Relaxed structures from a DFT study of the reaction Al(CH3)3(g) → Al(CH3)2* + CH3* (dissociative adsorption; Al(CH3)2 goes to the P atom and CH3 to the In atom) at the two atoms of one dimer (bare In and bare P) on clean InP(001)-2×4 with mixed dimers

They can include metastable forms and reference structures, such as a clean host or a free molecule. Learned potentials proposed many of the starting structures, and made any amorphous part.

A slab (AlC3H33In50P50), relaxed in r2SCAN+rVV10 with the first 56 atoms held:
137
Lattice="16.6476 0 0 0 16.6476 0 0 0 27.5" pbc="T T F"
H 0.994 0 6
H 3.168 0 6
H 7.33 0 6
H 9.317 0 6
H 11.492 0 6
H 15.654 0 6
H 3.168 4.162 6
H 5.155 4.162 6
H 7.33 4.162 6
H 11.492 4.162 6
H 13.479 4.162 6
H 15.654 4.162 6
H 0.994 8.324 6
H 3.168 8.324 6
H 7.33 8.324 6
H 9.317 8.324 6
H 11.492 8.324 6
H 15.654 8.324 6
H 3.168 12.486 6
H 5.155 12.486 6
H 7.33 12.486 6
H 11.492 12.486 6
H 13.479 12.486 6
H 15.654 12.486 6
P 2.081 0 6.929
P 6.243 0 6.929
P 10.405 0 6.929
P 14.567 0 6.929
P 2.081 4.162 6.929
P 6.243 4.162 6.929
P 10.405 4.162 6.929
P 14.567 4.162 6.929
P 2.081 8.324 6.929
P 6.243 8.324 6.929
P 10.405 8.324 6.929
P 14.567 8.324 6.929
P 2.081 12.486 6.929
P 6.243 12.486 6.929
P 10.405 12.486 6.929
P 14.567 12.486 6.929
In 2.081 2.081 8.4
In 6.243 2.081 8.4
In 10.405 2.081 8.4
In 14.567 2.081 8.4
In 2.081 6.243 8.4
In 6.243 6.243 8.4
In 10.405 6.243 8.4
In 14.567 6.243 8.4
In 2.081 10.405 8.4
In 6.243 10.405 8.4
In 10.405 10.405 8.4
In 14.567 10.405 8.4
In 2.081 14.567 8.4
In 6.243 14.567 8.4
In 10.405 14.567 8.4
In 14.567 14.567 8.4
P 4.171 2.068 9.844
P 12.516 2.072 9.842
P 8.343 6.197 9.835
P 12.514 10.39 9.849
P 8.342 14.523 9.833
P 0.023 2.111 9.926
P 8.343 2.148 9.868
P 0.022 6.203 9.944
P 4.173 6.242 9.861
P 12.515 6.254 9.863
P 0.022 10.439 9.925
P 4.173 10.392 9.851
P 8.343 10.471 9.87
P 0.023 14.531 9.944
P 4.171 14.576 9.857
P 12.516 14.586 9.857
In 8.378 8.317 11.239
In 8.375 16.641 11.242
In 4.218 0.009 11.304
In 12.648 0.019 11.305
In 4.213 4.139 11.331
In 12.505 4.147 11.323
In 4.226 8.323 11.302
In 12.63 8.331 11.311
In 4.213 12.478 11.325
In 12.507 12.482 11.313
In 0.053 0.007 11.423
In 8.409 4.2 11.401
In 0.048 8.33 11.409
In 8.409 12.525 11.398
In 0.089 4.144 11.5
In 0.095 12.474 11.498
P 10.498 16.596 12.644
P 6.321 8.237 12.709
P 10.482 8.262 12.669
P 6.31 16.575 12.707
P 6.313 4.193 12.844
P 6.311 12.547 12.833
P 2.181 0.052 12.933
P 14.559 4.093 12.943
P 10.457 4.203 12.884
P 2.172 8.373 12.923
P 14.563 12.438 12.936
P 10.461 12.552 12.871
P 14.628 0.054 12.989
P 2.204 4.089 13.003
P 14.627 8.368 12.986
P 2.205 12.438 13.002
In 13.574 6.236 13.943
In 3.196 6.257 13.931
In 13.558 14.579 13.95
In 3.231 14.594 13.957
In 3.449 2.036 14.14
In 13.336 2.057 14.138
In 6.391 10.349 14.144
In 3.417 10.373 14.101
In 13.384 10.396 14.099
In 6.486 2.004 14.183
In 10.296 1.988 14.175
In 10.406 10.345 14.157
In 6.002 6.257 14.438
In 10.761 6.299 14.428
In 10.737 14.65 14.423
In 6.05 14.603 14.457
In 8.374 7.341 15.505
In 8.396 15.736 15.529
P 8.395 9.915 15.69
P 8.394 1.65 15.856
H 8.284 13.265 16.702
H 5.516 11.734 16.975
H 5.439 10.082 17.594
C 8.661 12.854 17.647
H 9.754 12.873 17.605
C 5.88 11.069 17.77
Al 7.865 11.045 17.883
H 8.346 13.532 18.449
H 5.446 11.444 18.705
H 9.754 9.717 19.075
H 8.227 8.849 19.223
C 8.678 9.847 19.226
H 8.55 10.243 20.24

A slab (AlC3H33In50P50), relaxed in r2SCAN+rVV10 with the first 56 atoms held:
137
Lattice="16.6476 0 0 0 16.6476 0 0 0 27.5" pbc="T T F"
H 0.994 0 6
H 3.168 0 6
H 7.33 0 6
H 9.317 0 6
H 11.492 0 6
H 15.654 0 6
H 3.168 4.162 6
H 5.155 4.162 6
H 7.33 4.162 6
H 11.492 4.162 6
H 13.479 4.162 6
H 15.654 4.162 6
H 0.994 8.324 6
H 3.168 8.324 6
H 7.33 8.324 6
H 9.317 8.324 6
H 11.492 8.324 6
H 15.654 8.324 6
H 3.168 12.486 6
H 5.155 12.486 6
H 7.33 12.486 6
H 11.492 12.486 6
H 13.479 12.486 6
H 15.654 12.486 6
P 2.081 0 6.929
P 6.243 0 6.929
P 10.405 0 6.929
P 14.567 0 6.929
P 2.081 4.162 6.929
P 6.243 4.162 6.929
P 10.405 4.162 6.929
P 14.567 4.162 6.929
P 2.081 8.324 6.929
P 6.243 8.324 6.929
P 10.405 8.324 6.929
P 14.567 8.324 6.929
P 2.081 12.486 6.929
P 6.243 12.486 6.929
P 10.405 12.486 6.929
P 14.567 12.486 6.929
In 2.081 2.081 8.4
In 6.243 2.081 8.4
In 10.405 2.081 8.4
In 14.567 2.081 8.4
In 2.081 6.243 8.4
In 6.243 6.243 8.4
In 10.405 6.243 8.4
In 14.567 6.243 8.4
In 2.081 10.405 8.4
In 6.243 10.405 8.4
In 10.405 10.405 8.4
In 14.567 10.405 8.4
In 2.081 14.567 8.4
In 6.243 14.567 8.4
In 10.405 14.567 8.4
In 14.567 14.567 8.4
P 4.174 2.074 9.849
P 12.514 2.069 9.848
P 8.342 6.2 9.834
P 4.171 10.393 9.848
P 12.516 10.389 9.849
P 8.342 14.518 9.835
P 0.023 2.117 9.929
P 8.344 2.144 9.87
P 0.023 6.203 9.944
P 4.171 6.246 9.855
P 12.517 6.251 9.855
P 0.022 10.434 9.925
P 8.344 10.465 9.87
P 0.023 14.533 9.943
P 4.172 14.576 9.86
P 12.516 14.583 9.859
In 8.378 16.636 11.241
In 4.225 0.012 11.304
In 12.641 0.013 11.309
In 4.213 4.152 11.333
In 12.51 4.152 11.322
In 4.213 8.325 11.296
In 8.376 8.315 11.252
In 12.645 8.325 11.304
In 4.217 12.475 11.324
In 12.502 12.478 11.314
In 0.048 0.011 11.419
In 8.409 4.201 11.395
In 0.05 8.328 11.416
In 8.411 12.516 11.398
In 0.092 4.15 11.511
In 0.092 12.472 11.488
P 10.5 8.245 12.648
P 6.301 8.241 12.695
P 6.317 16.578 12.715
P 10.491 16.582 12.66
P 6.315 4.221 12.839
P 6.313 12.537 12.835
P 2.18 0.06 12.93
P 14.556 4.111 12.948
P 10.458 4.215 12.876
P 2.174 8.349 12.93
P 14.564 12.44 12.934
P 10.459 12.535 12.878
P 14.626 0.054 12.991
P 2.213 4.115 13.01
P 14.631 8.343 12.989
P 2.201 12.438 12.997
In 3.218 14.599 13.94
In 13.519 6.234 13.981
In 3.266 6.259 13.976
In 13.559 14.577 13.953
In 3.441 2.055 14.126
In 13.345 2.071 14.124
In 6.347 10.333 14.142
In 10.452 10.309 14.142
In 3.382 10.36 14.085
In 13.412 10.379 14.079
In 6.473 2.031 14.167
In 10.315 2.003 14.162
In 10.675 6.316 14.433
In 10.739 14.628 14.438
In 6.105 6.295 14.451
In 6.03 14.594 14.453
In 8.379 15.774 15.481
P 8.395 9.933 15.623
P 8.394 1.668 15.825
In 8.393 7.302 15.751
H 5.639 8.99 17.764
H 8.107 6.22 17.992
Al 8.198 9.3 17.959
C 8.587 7.189 18.166
H 9.648 7.007 18.34
H 6.018 10.631 18.268
C 6.304 9.583 18.4
H 10.652 9.814 18.529
C 9.686 10.067 18.976
H 9.626 11.159 19.01
H 8.146 7.473 19.134
H 6.075 9.315 19.437
H 9.708 9.711 20.011

A slab (AlC3H33In50P50), relaxed in r2SCAN+rVV10 with the first 56 atoms held:
137
Lattice="16.6476 0 0 0 16.6476 0 0 0 27.5" pbc="T T F"
H 0.994 0 6
H 3.168 0 6
H 7.33 0 6
H 9.317 0 6
H 11.492 0 6
H 15.654 0 6
H 3.168 4.162 6
H 5.155 4.162 6
H 7.33 4.162 6
H 11.492 4.162 6
H 13.479 4.162 6
H 15.654 4.162 6
H 0.994 8.324 6
H 3.168 8.324 6
H 7.33 8.324 6
H 9.317 8.324 6
H 11.492 8.324 6
H 15.654 8.324 6
H 3.168 12.486 6
H 5.155 12.486 6
H 7.33 12.486 6
H 11.492 12.486 6
H 13.479 12.486 6
H 15.654 12.486 6
P 2.081 0 6.929
P 6.243 0 6.929
P 10.405 0 6.929
P 14.567 0 6.929
P 2.081 4.162 6.929
P 6.243 4.162 6.929
P 10.405 4.162 6.929
P 14.567 4.162 6.929
P 2.081 8.324 6.929
P 6.243 8.324 6.929
P 10.405 8.324 6.929
P 14.567 8.324 6.929
P 2.081 12.486 6.929
P 6.243 12.486 6.929
P 10.405 12.486 6.929
P 14.567 12.486 6.929
In 2.081 2.081 8.4
In 6.243 2.081 8.4
In 10.405 2.081 8.4
In 14.567 2.081 8.4
In 2.081 6.243 8.4
In 6.243 6.243 8.4
In 10.405 6.243 8.4
In 14.567 6.243 8.4
In 2.081 10.405 8.4
In 6.243 10.405 8.4
In 10.405 10.405 8.4
In 14.567 10.405 8.4
In 2.081 14.567 8.4
In 6.243 14.567 8.4
In 10.405 14.567 8.4
In 14.567 14.567 8.4
P 4.173 2.069 9.848
P 12.514 2.066 9.847
P 8.342 6.2 9.834
P 4.172 10.391 9.85
P 12.515 10.389 9.849
P 8.342 14.522 9.833
P 0.023 2.113 9.926
P 8.343 2.146 9.871
P 0.023 6.204 9.944
P 4.171 6.244 9.857
P 12.516 6.251 9.858
P 0.023 10.437 9.925
P 8.344 10.467 9.871
P 0.023 14.532 9.944
P 4.171 14.579 9.856
P 12.516 14.586 9.857
In 8.377 8.314 11.249
In 8.377 16.639 11.244
In 4.223 0.009 11.306
In 12.639 0.013 11.313
In 4.213 4.146 11.33
In 12.507 4.147 11.32
In 4.227 8.322 11.301
In 12.638 8.327 11.306
In 4.21 12.479 11.319
In 12.507 12.482 11.31
In 0.049 0.009 11.421
In 8.41 4.202 11.4
In 0.05 8.33 11.412
In 8.41 12.522 11.396
In 0.091 4.146 11.502
In 0.091 12.473 11.493
P 6.313 8.236 12.713
P 10.494 8.246 12.66
P 6.315 16.572 12.716
P 10.49 16.579 12.665
P 6.312 4.208 12.841
P 6.307 12.547 12.824
P 2.18 0.056 12.932
P 14.56 4.098 12.941
P 10.459 4.21 12.88
P 2.177 8.364 12.926
P 14.563 12.438 12.936
P 10.462 12.551 12.868
P 14.626 0.053 12.991
P 2.207 4.102 13.004
P 14.631 8.361 12.985
P 2.203 12.441 12.998
In 13.564 6.236 13.953
In 3.222 6.258 13.957
In 3.222 14.598 13.955
In 13.564 14.576 13.954
In 3.443 2.047 14.132
In 13.341 2.065 14.134
In 10.415 10.332 14.133
In 3.397 10.372 14.093
In 6.362 10.352 14.138
In 13.388 10.388 14.094
In 6.474 2.019 14.173
In 10.306 1.998 14.166
In 10.746 6.301 14.44
In 10.747 14.627 14.449
In 6.038 6.266 14.458
In 6.037 14.589 14.459
In 8.387 15.765 15.496
In 8.392 7.343 15.589
P 8.389 9.925 15.634
P 8.392 1.66 15.833
H 9.445 7.727 18.038
H 5.722 10.165 17.982
H 6.361 11.806 18.036
H 7.656 7.56 18.056
Al 8.309 10.095 18.128
H 9.798 12.205 18.124
H 10.81 10.771 18.26
C 6.488 10.797 18.445
C 8.512 8.126 18.465
C 9.867 11.217 18.593
H 8.542 7.834 19.521
H 6.245 10.856 19.512
H 9.959 11.386 19.671
